Relaxed point defects in PdTe2Cs4Cl2 (Cmmm)

Each is one defect in a periodic cell, named by the atoms that it adds and removes. Nearby atoms may have rearranged, and its site needn't be the most stable one. Unless it was free, the lattice is the bulk crystal's, which may come from another functional.

One interstitial H atom (Cl12Cs24HPd6Te12, charge +1), relaxed in r2SCAN+rVV10:
55
Lattice="-8.1961 0 8.1453 4.098 -9.7902 8.1453 4.098 9.7902 8.1453" pbc="T T T"
Te -1.73 -0.039 2.005
Pd 0.003 -0.041 4.048
Cs 0.044 -3.229 4.056
Cs 0.039 3.137 4.06
Cl 2.04 -4.965 6.141
Te -1.726 -0.035 6.101
Te 1.741 -0.042 6.092
Cl 2.062 4.866 6.123
Cs -0.03 -3.218 8.145
Cs 3.978 -2.612 8.073
Cs -4.076 -2.505 8.121
Pd 0.013 -0.044 8.144
Cs -4.051 2.461 8.118
Cs 4.008 2.488 8.107
Cs 0.002 3.131 8.144
Cl -2.103 -4.895 10.184
Cl 2.034 -4.929 10.191
Te -6.445 -0.029 10.154
Te -1.737 -0.038 10.183
Te 1.763 -0.049 10.189
Cl -2.087 4.826 10.18
Cl 2.029 4.864 10.184
Cs 0.044 -7.315 12.21
Cs -0.036 -3.232 12.212
Cs -4.087 -2.522 12.202
Pd 0.009 -0.053 12.217
Cs -4.101 2.496 12.209
Cs -0.021 3.133 12.199
Cs 0.028 7.232 12.199
Cs -4.044 -6.605 12.306
Cs 3.959 -2.639 12.297
Cs 4.002 2.5 12.271
Cs -4.06 6.571 12.272
Cl 2.035 -4.991 14.236
Te 6.464 -0.044 14.216
Cl 2.052 4.875 14.214
Cl -2.032 -4.921 14.302
Te 1.719 -0.054 14.279
Te -1.738 -0.036 14.263
Cl -2.029 4.865 14.263
Cs 0.052 3.186 16.234
Cs 0.05 -3.227 16.265
Cs 4.146 -2.563 16.317
Pd 0 -0.018 16.298
Cs 4.144 2.493 16.304
Cs -4.055 6.548 16.339
Pd -4.088 9.745 16.257
Cs -4.059 -6.646 16.353
Cl -2.153 -4.683 18.346
H -2.195 -1.556 18.339
Te 1.804 -0.006 18.308
Te -1.714 0.054 18.326
Cl -2.135 4.598 18.346
Pd 0.018 -0.01 20.335
Te 1.738 -0.032 22.36
